Relaxed structures: Im-3m Li(110) on Fm-3m Co2MnSi(110)

8 cells of Li(110) on 3 of Co2MnSi(110), with [001] along [1-1-2]; the film is strained by −1.8% and −1.8% in the plane and +1.1% along its normal. The learned potential PET-MAD placed the film on the substrate, for up to three pairs of terminations. DFT then relaxed up to 6 Å on each side of the interface, with the rest of the substrate held and the rest of the film rigid, and the same atoms of each slab alone.

The interface (Co36Li40Mn18Si18), relaxed in r2SCAN+rVV10:
112
Lattice="3.9407 5.573 0 -7.8814 5.573 0 0 0 35.84" pbc="T T F"
Co 0 1.393 6.968
Mn -1.97 2.787 6.968
Mn 1.97 2.787 6.968
Co -3.941 4.18 6.968
Co 0 4.18 6.968
Si -5.911 5.573 6.968
Si -1.97 5.573 6.968
Si 1.97 5.573 6.968
Co -3.941 6.966 6.968
Co 0 6.966 6.968
Mn -1.97 8.36 6.968
Co -3.941 9.753 6.968
Mn 0 0 8.938
Co -1.97 1.393 8.938
Si -3.941 2.786 8.938
Si 0 2.787 8.938
Co -5.911 4.18 8.938
Co -1.97 4.18 8.938
Co 1.97 4.18 8.938
Mn -3.941 5.573 8.938
Mn 0 5.573 8.938
Co -5.911 6.966 8.938
Co -1.97 6.966 8.938
Si -3.941 8.36 8.938
Co 0 1.393 10.909
Mn -1.97 2.787 10.909
Mn 1.97 2.787 10.909
Co -3.941 4.18 10.909
Co 0 4.18 10.909
Si -5.911 5.573 10.909
Si -1.97 5.573 10.909
Si 1.97 5.573 10.909
Co -3.941 6.966 10.909
Co 0 6.966 10.909
Mn -1.97 8.36 10.909
Co -3.941 9.753 10.909
Si -3.937 2.788 12.877
Si -0.002 2.786 12.877
Co -5.905 4.19 12.873
Co -1.967 4.187 12.881
Co 1.972 4.187 12.877
Mn -3.937 5.576 12.868
Mn 0.001 5.573 12.867
Mn 3.94 5.57 12.869
Co -5.914 6.957 12.874
Co -1.968 6.959 12.876
Co 1.969 6.959 12.881
Si -3.94 8.36 12.871
Co -0.005 1.369 14.834
Mn -1.973 2.787 14.825
Mn 1.964 2.781 14.806
Co -3.94 4.205 14.833
Co -0.01 4.203 14.838
Co 0.005 6.944 14.838
Co -3.941 6.962 14.832
Mn -1.968 8.365 14.803
Co -3.945 9.758 14.833
Si -5.913 5.573 14.904
Si -1.972 5.576 14.914
Si 1.968 5.57 14.915
Si -3.93 2.778 16.719
Si -0.014 2.796 16.72
Co -1.95 1.504 16.847
Co 1.959 4.044 16.799
Co -1.995 4.071 16.848
Co -5.945 7.07 16.794
Co -1.961 7.1 16.794
Si -3.94 8.36 16.774
Co -1.939 9.649 16.788
Mn -3.936 5.614 16.88
Mn 0 5.573 16.912
Mn -3.949 11.108 16.881
Li -0.005 1.464 19.07
Li -3.927 4.126 19.069
Li -0.85 4.089 19.097
Li -4.957 7.069 19.093
Li 0.857 7.069 19.1
Li -2.91 9.675 19.085
Li 2.073 4.501 19.159
Li -2.065 6.661 19.159
Li -6.049 5.651 21.64
Li -2.074 2.896 21.669
Li 0.911 2.895 21.686
Li -3.127 5.639 21.736
Li -0.125 5.646 21.694
Li 2.846 5.711 21.731
Li -1.11 8.408 21.672
Li -4.048 8.461 21.718
Li -0.123 1.484 24.211
Li -4.064 4.271 24.211
Li -1.108 4.271 24.211
Li 1.847 4.271 24.211
Li -5.049 7.057 24.211
Li -2.094 7.057 24.211
Li 0.862 7.057 24.211
Li -3.079 9.844 24.211
Li -2.089 2.881 26.644
Li 0.867 2.881 26.644
Li -6.029 5.668 26.644
Li -3.074 5.668 26.644
Li -0.118 5.668 26.644
Li 2.837 5.668 26.644
Li -4.059 8.454 26.644
Li -1.103 8.454 26.644
Li -0.132 1.503 29.022
Li -4.073 4.289 29.022
Li -1.117 4.289 29.022
Li 1.838 4.289 29.022
Li -5.058 7.076 29.022
Li -2.103 7.076 29.022
Li 0.853 7.076 29.022
Li -3.088 9.862 29.022

The strained slab of Im-3m Li(110) alone (Li40), relaxed in r2SCAN+rVV10:
40
Lattice="3.9407 5.573 0 -7.8814 5.573 0 0 0 23.04" pbc="T T F"
Li -0.151 1.503 6.711
Li -4.091 4.29 6.711
Li -1.136 4.29 6.711
Li 1.82 4.29 6.711
Li -5.077 7.076 6.711
Li -2.121 7.076 6.711
Li 0.835 7.076 6.711
Li -3.106 9.863 6.711
Li -2.108 2.883 9.088
Li 0.847 2.883 9.088
Li -6.049 5.669 9.088
Li -3.093 5.669 9.088
Li -0.138 5.669 9.088
Li 2.818 5.669 9.088
Li -4.079 8.456 9.088
Li -1.123 8.456 9.088
Li -0.141 1.483 11.517
Li -4.081 4.269 11.517
Li -1.126 4.269 11.517
Li 1.83 4.27 11.517
Li -5.067 7.056 11.517
Li -2.111 7.056 11.517
Li 0.845 7.056 11.517
Li -3.096 9.842 11.517
Li -2.106 2.88 13.95
Li 0.85 2.88 13.95
Li -6.047 5.667 13.95
Li -3.091 5.667 13.95
Li -0.136 5.667 13.95
Li 2.82 5.667 13.95
Li -4.076 8.453 13.95
Li -1.121 8.453 13.95
Li -0.15 1.502 16.329
Li -4.09 4.288 16.329
Li -1.135 4.288 16.329
Li 1.821 4.288 16.329
Li -5.075 7.075 16.329
Li -2.12 7.075 16.329
Li 0.836 7.075 16.329
Li -3.105 9.861 16.329
